Relaxed structures: P63mc BeO(0001)A on Cmc21 Si2N2O(100)

8 cells of BeO(0001)A on 2 of Si2N2O(100), with [11-20] along [010]; the film is strained by +4.1% and +2.1% in the plane and −0.9% along its normal. The learned potential PET-MAD placed the film on the substrate, for up to three pairs of terminations. DFT then relaxed up to 6 Å on each side of the interface, with the rest of the substrate held and the rest of the film rigid, and the same atoms of each slab alone.

The interface (72 Be, 40 N, 92 O and 40 Si atoms), relaxed in r2SCAN+rVV10:
244
Lattice="0 5.4893 0 -9.6977 0 0 0 0 56" pbc="T T F"
O -9.358 1.614 7.204
O -4.509 1.614 7.204
Si -9.64 1.877 8.673
Si -4.791 1.877 8.673
N -6.482 2.065 9.245
N -1.633 2.065 9.245
Si -7.298 3.494 9.231
Si -2.449 3.494 9.231
N -8.938 3.452 9.269
N -4.09 3.452 9.269
N -6.495 4.841 9.763
N -1.646 4.841 9.763
N -8.952 0.736 9.861
N -4.103 0.736 9.861
Si -7.286 0.851 10.163
Si -2.437 0.851 10.163
Si -9.667 4.72 10.171
Si -4.818 4.72 10.171
O -6.991 1.145 11.736
O -2.143 1.145 11.736
O -9.474 4.321 11.736
O -4.625 4.321 11.736
Si -7.274 0.83 13.305
Si -2.425 0.83 13.305
Si -4.85 4.659 13.305
Si -0.001 4.659 13.305
N -8.948 0.682 13.668
N -4.1 0.682 13.668
N -6.524 4.807 13.668
N -1.675 4.807 13.668
N -6.524 2.062 14.244
N -1.675 2.062 14.244
N -8.948 3.427 14.244
N -4.1 3.427 14.244
Si -4.85 1.915 14.607
Si -0.001 1.915 14.607
Si -7.274 3.575 14.607
Si -2.425 3.575 14.607
O -9.443 1.574 16.175
O -4.594 1.574 16.175
O -7.019 3.915 16.175
O -2.17 3.915 16.175
Si -4.85 1.915 17.742
Si -0.001 1.915 17.742
Si -7.274 3.575 17.742
Si -2.425 3.575 17.742
N -6.524 2.062 18.105
N -1.675 2.062 18.105
N -8.948 3.427 18.105
N -4.1 3.427 18.105
N -8.948 0.682 18.682
N -4.1 0.682 18.682
N -6.524 4.807 18.682
N -1.675 4.807 18.682
Si -7.274 0.83 19.044
Si -2.425 0.83 19.044
Si -4.85 4.659 19.044
Si -0.001 4.659 19.044
O -7.019 1.171 20.612
O -2.17 1.171 20.612
O -9.443 4.319 20.612
O -4.594 4.319 20.612
Si -7.274 0.83 22.18
Si -2.425 0.83 22.18
Si -4.85 4.659 22.18
Si -0.001 4.659 22.18
N -8.948 0.682 22.542
N -4.1 0.682 22.542
N -6.524 4.807 22.542
N -1.675 4.807 22.542
N -6.524 2.062 23.119
N -1.675 2.062 23.119
N -8.948 3.427 23.119
N -4.1 3.427 23.119
Si -4.85 1.915 23.481
Si -0.001 1.915 23.481
Si -7.274 3.575 23.481
Si -2.425 3.575 23.481
O -9.435 1.57 25.042
O -4.586 1.57 25.042
O -7.011 3.919 25.042
O -2.162 3.919 25.042
Si -9.69 1.917 26.612
Si -4.841 1.917 26.612
Si -7.266 3.572 26.612
Si -2.417 3.572 26.612
N -6.517 2.057 26.971
N -1.668 2.058 26.971
N -8.941 3.432 26.971
N -4.092 3.432 26.971
N -8.941 0.693 27.557
N -4.092 0.693 27.557
N -6.516 4.797 27.557
N -1.667 4.797 27.557
Si -7.261 0.826 27.932
Si -2.412 0.826 27.931
Si -9.685 4.664 27.932
Si -4.837 4.664 27.931
O -7.012 1.135 29.495
O -2.163 1.135 29.494
O -9.437 4.355 29.495
O -4.588 4.355 29.494
Be -6.997 0.731 30.926
Be -2.148 0.731 30.926
Be -9.422 4.761 30.927
Be -4.573 4.761 30.926
Be -9.368 2.059 31.298
Be -4.519 2.059 31.298
Be -6.944 3.434 31.299
Be -2.095 3.434 31.299
O -8.621 0.678 31.564
O -3.772 0.678 31.564
O -6.096 2.114 31.631
O -1.247 2.114 31.631
O -8.52 3.378 31.631
O -3.671 3.378 31.631
O -6.196 4.814 31.565
O -1.348 4.814 31.565
Be -8.575 0.66 33.208
Be -3.726 0.66 33.208
Be -6.15 4.832 33.208
Be -1.301 4.832 33.208
Be -6.149 2.057 33.264
Be -1.3 2.057 33.264
Be -8.573 3.436 33.264
Be -3.724 3.436 33.264
O -6.967 0.692 33.753
O -2.119 0.692 33.753
O -9.384 2.051 33.764
O -4.535 2.051 33.764
O -6.959 3.441 33.764
O -2.111 3.442 33.764
O -9.392 4.801 33.753
O -4.543 4.801 33.753
Be -6.956 0.688 35.398
Be -2.107 0.688 35.398
Be -9.38 2.06 35.398
Be -4.532 2.06 35.398
Be -6.956 3.432 35.398
Be -2.107 3.432 35.398
Be -9.38 4.805 35.398
Be -4.532 4.805 35.398
O -8.567 0.688 35.913
O -3.718 0.688 35.913
O -6.143 2.06 35.913
O -1.294 2.06 35.913
O -8.567 3.433 35.913
O -3.718 3.433 35.913
O -6.143 4.805 35.913
O -1.294 4.805 35.913
Be -8.574 0.688 37.56
Be -3.725 0.688 37.56
Be -6.149 2.061 37.56
Be -1.301 2.061 37.56
Be -8.574 3.433 37.56
Be -3.725 3.433 37.56
Be -6.149 4.805 37.56
Be -1.301 4.805 37.56
O -6.963 0.688 38.076
O -2.114 0.688 38.076
O -9.387 2.06 38.076
O -4.539 2.06 38.076
O -6.963 3.433 38.076
O -2.114 3.433 38.076
O -9.387 4.805 38.076
O -4.539 4.805 38.076
Be -6.956 0.688 39.723
Be -2.107 0.688 39.723
Be -9.38 2.06 39.723
Be -4.532 2.06 39.723
Be -6.956 3.432 39.723
Be -2.107 3.432 39.723
Be -9.38 4.805 39.723
Be -4.532 4.805 39.723
O -8.567 0.688 40.238
O -3.718 0.688 40.238
O -6.143 2.06 40.238
O -1.294 2.06 40.238
O -8.567 3.433 40.238
O -3.718 3.433 40.238
O -6.143 4.805 40.238
O -1.294 4.805 40.238
Be -8.574 0.688 41.885
Be -3.725 0.688 41.885
Be -6.149 2.061 41.885
Be -1.301 2.061 41.885
Be -8.574 3.433 41.885
Be -3.725 3.433 41.885
Be -6.149 4.805 41.885
Be -1.301 4.805 41.885
O -6.963 0.688 42.401
O -2.114 0.688 42.401
O -9.387 2.06 42.401
O -4.539 2.06 42.401
O -6.963 3.433 42.401
O -2.114 3.433 42.401
O -9.387 4.805 42.401
O -4.539 4.805 42.401
Be -6.956 0.688 44.048
Be -2.107 0.688 44.048
Be -9.38 2.06 44.048
Be -4.532 2.06 44.048
Be -6.956 3.432 44.048
Be -2.107 3.432 44.048
Be -9.38 4.805 44.048
Be -4.532 4.805 44.048
O -8.567 0.688 44.563
O -3.718 0.688 44.563
O -6.143 2.06 44.563
O -1.294 2.06 44.563
O -8.567 3.433 44.563
O -3.718 3.433 44.563
O -6.143 4.805 44.563
O -1.294 4.805 44.563
Be -8.573 0.688 46.198
Be -3.687 0.689 46.198
Be -1.321 2.027 46.194
Be -6.17 2.094 46.195
Be -8.535 3.434 46.198
Be -3.724 3.433 46.198
Be -6.17 4.772 46.194
Be -1.321 4.838 46.195
O -6.985 0.688 46.734
O -2.117 0.688 46.682
O -9.376 2.042 46.733
O -4.527 2.079 46.735
O -6.966 3.433 46.682
O -2.136 3.432 46.734
O -9.376 4.824 46.735
O -4.527 4.786 46.733
Be -6.639 0.689 48.3
Be -4.687 1.803 48.306
Be -9.537 2.32 48.303
Be -1.79 3.434 48.3
Be -9.536 4.548 48.306
Be -4.688 5.065 48.303
Be -2.108 0.688 48.408
Be -6.956 3.433 48.408
O -3.726 0.688 48.792
O -6.133 2.059 48.793
O -1.286 2.063 48.79
O -8.575 3.433 48.792
O -6.135 4.807 48.79
O -1.284 4.804 48.793

The strained slab of P63mc BeO(0001)A alone (72 Be and 72 O atoms), relaxed in r2SCAN+rVV10:
144
Lattice="0 5.4893 0 -9.6977 0 0 0 0 32" pbc="T T F"
O -7.637 2.062 6.586
O -2.802 4.806 6.59
Be -8.902 2.062 7.51
Be -4.07 4.806 7.516
Be -2.174 0.511 7.574
Be -7.014 0.867 7.573
Be -7.013 3.256 7.573
Be -2.174 3.612 7.573
O -1.41 2.062 7.934
O -6.245 4.807 7.93
Be -4.518 2.062 8.169
Be -9.367 4.806 8.163
O -8.591 0.656 8.275
O -3.747 0.722 8.28
O -6.054 2.062 8.312
O -3.747 3.401 8.28
O -8.591 3.467 8.275
O -1.207 4.806 8.309
Be -1.326 2.062 9.651
Be -6.172 4.806 9.656
Be -8.564 0.719 9.893
Be -3.715 0.659 9.896
Be -6.164 2.062 9.906
Be -8.564 3.404 9.893
Be -3.715 3.464 9.896
Be -1.315 4.806 9.903
O -6.961 0.683 10.362
O -2.112 0.696 10.362
O -9.405 2.062 10.357
O -4.527 2.062 10.393
O -6.961 3.441 10.362
O -2.112 3.428 10.362
O -9.376 4.806 10.391
O -4.557 4.806 10.36
Be -6.955 0.69 12.004
Be -2.106 0.69 12.004
Be -9.38 2.062 12.004
Be -4.531 2.062 12.004
Be -6.955 3.434 12.004
Be -2.106 3.434 12.004
Be -9.38 4.806 12.004
Be -4.531 4.806 12.004
O -8.566 0.69 12.519
O -3.718 0.69 12.519
O -6.142 2.062 12.519
O -1.293 2.062 12.519
O -8.566 3.434 12.519
O -3.718 3.434 12.519
O -6.142 4.807 12.519
O -1.293 4.807 12.519
Be -8.573 0.69 14.167
Be -3.724 0.69 14.167
Be -6.149 2.062 14.167
Be -1.3 2.062 14.167
Be -8.573 3.435 14.167
Be -3.724 3.435 14.167
Be -6.149 4.807 14.167
Be -1.3 4.807 14.167
O -6.962 0.69 14.682
O -2.113 0.69 14.682
O -9.387 2.062 14.682
O -4.538 2.062 14.682
O -6.962 3.434 14.682
O -2.113 3.434 14.682
O -9.387 4.807 14.682
O -4.538 4.807 14.682
Be -6.955 0.69 16.329
Be -2.106 0.69 16.329
Be -9.38 2.062 16.329
Be -4.531 2.062 16.329
Be -6.955 3.434 16.329
Be -2.106 3.434 16.329
Be -9.38 4.806 16.329
Be -4.531 4.806 16.329
O -8.566 0.69 16.844
O -3.718 0.69 16.844
O -6.142 2.062 16.844
O -1.293 2.062 16.844
O -8.566 3.434 16.844
O -3.718 3.434 16.844
O -6.142 4.807 16.844
O -1.293 4.807 16.844
Be -8.573 0.69 18.492
Be -3.724 0.69 18.492
Be -6.149 2.062 18.492
Be -1.3 2.062 18.492
Be -8.573 3.435 18.492
Be -3.724 3.435 18.492
Be -6.149 4.807 18.492
Be -1.3 4.807 18.492
O -6.962 0.69 19.007
O -2.113 0.69 19.007
O -9.387 2.062 19.007
O -4.538 2.062 19.007
O -6.962 3.434 19.007
O -2.113 3.434 19.007
O -9.387 4.807 19.007
O -4.538 4.807 19.007
Be -6.955 0.69 20.654
Be -2.106 0.69 20.654
Be -9.38 2.062 20.654
Be -4.531 2.062 20.654
Be -6.955 3.434 20.654
Be -2.106 3.434 20.654
Be -9.38 4.806 20.654
Be -4.531 4.806 20.654
O -8.566 0.69 21.169
O -3.718 0.69 21.169
O -6.142 2.062 21.169
O -1.293 2.062 21.169
O -8.566 3.434 21.169
O -3.718 3.434 21.169
O -6.142 4.807 21.169
O -1.293 4.807 21.169
Be -8.572 0.69 22.805
Be -3.686 0.691 22.804
Be -1.321 2.029 22.801
Be -6.169 2.096 22.801
Be -8.534 3.435 22.804
Be -3.723 3.435 22.805
Be -6.169 4.774 22.801
Be -1.321 4.84 22.801
O -6.984 0.69 23.34
O -2.116 0.69 23.288
O -9.375 2.043 23.339
O -4.527 2.081 23.341
O -6.965 3.434 23.288
O -2.135 3.434 23.34
O -9.376 4.826 23.341
O -4.527 4.788 23.339
Be -6.638 0.691 24.906
Be -4.686 1.805 24.913
Be -9.536 2.322 24.909
Be -1.79 3.436 24.906
Be -9.535 4.549 24.913
Be -4.687 5.067 24.909
Be -2.107 0.69 25.015
Be -6.956 3.435 25.015
O -3.725 0.69 25.398
O -6.132 2.061 25.4
O -1.285 2.064 25.396
O -8.574 3.434 25.398
O -6.134 4.809 25.396
O -1.284 4.806 25.4
